Crystal record: Rb2Ra2SO2 (C2/m)

Rb2Ra2SO2 was modelled from Rb2Ra2O3 (C2/m; itself a constructed crystal) by replacing 33.3% of the O by S in an ordered pattern.

How was it computed?
Structure relaxed by HSE06 in our DFT code. Relaxed separately: r2SCAN (our DFT code) and the machine-learned potential PET-MAD-S 1.6.

Computing times, on virtual CPUs of a shared AMD EPYC server
Method | k-points | One run
HSE06 (our DFT code) | 5×5×3 | 63 s on 4 CPUs
r2SCAN (our DFT code) | 7×7×4 | 96 s on 1 CPU
r2SCAN+D4 (our DFT code) | 7×7×4 | 64 s on 1 CPU
r2SCANh (our DFT code) | 4×4×3 | 75 s on 2 CPUs
PET-MAD-S 1.6 | n/a | under 1 s on 1 CPU
One run is the wall time to compute the 7-atom cell from scratch, at fixed geometry with those k-points, plus any analysis of its bands, orbitals and charges, which differs between methods. Semilocal runs correct the energies, forces and stresses of HSE06 (our DFT code) and r2SCANh (our DFT code) for a coarse k-mesh, and a single run's time leaves them out.

Spin-orbit coupling is left out of the properties listed below, though the crystal holds Ra. The formation energy's elemental references include the S8 molecule.

Where are the atoms?
{"space_group": "C2/m (No. 12)", "abc_angstrom": [15.392, 4.302, 6.974], "angles": [90, 99.71, 90], "sites": [["S", "2a", 0, 0, 0], ["O", "4i", 0.759, 0, 0.2156], ["Rb", "4i", 0.1591, 0, 0.3796], ["Ra", "4i", 0.3538, 0, 0.1006]]}

What is known of its stability?
At 0 K, HSE06 finds no imaginary vibration at the zone centre. Its HSE06 energy of mixing from Rb2Ra2O3 and Rb2Ra2S3 in the C2/m structure is −10 meV/atom.

What does the calculation predict?
Property | HSE06 | r2SCAN | PET-MAD-S 1.6
Band gap (eV) | 1.95 | 1.39 | n/a
Formation energy (eV/atom) | −1.667 | −1.848 | n/a
Volume per atom (Å³) | 32.51 | 32.44 | 31.96
Bulk modulus (GPa) | n/a | n/a | 28
Harmonic-mean electron mass (m_e) | n/a | 0.401 | n/a

In HSE06 the gap is indirect. vdW-DF2 typically makes a semiconductor's gap 1.0 eV too narrow. VdW-DF2 in the program VASP disagrees on the band gap, giving 0.65 eV. All-electron LDA in the program FLEUR disagrees on the band gap, giving 0.87 eV.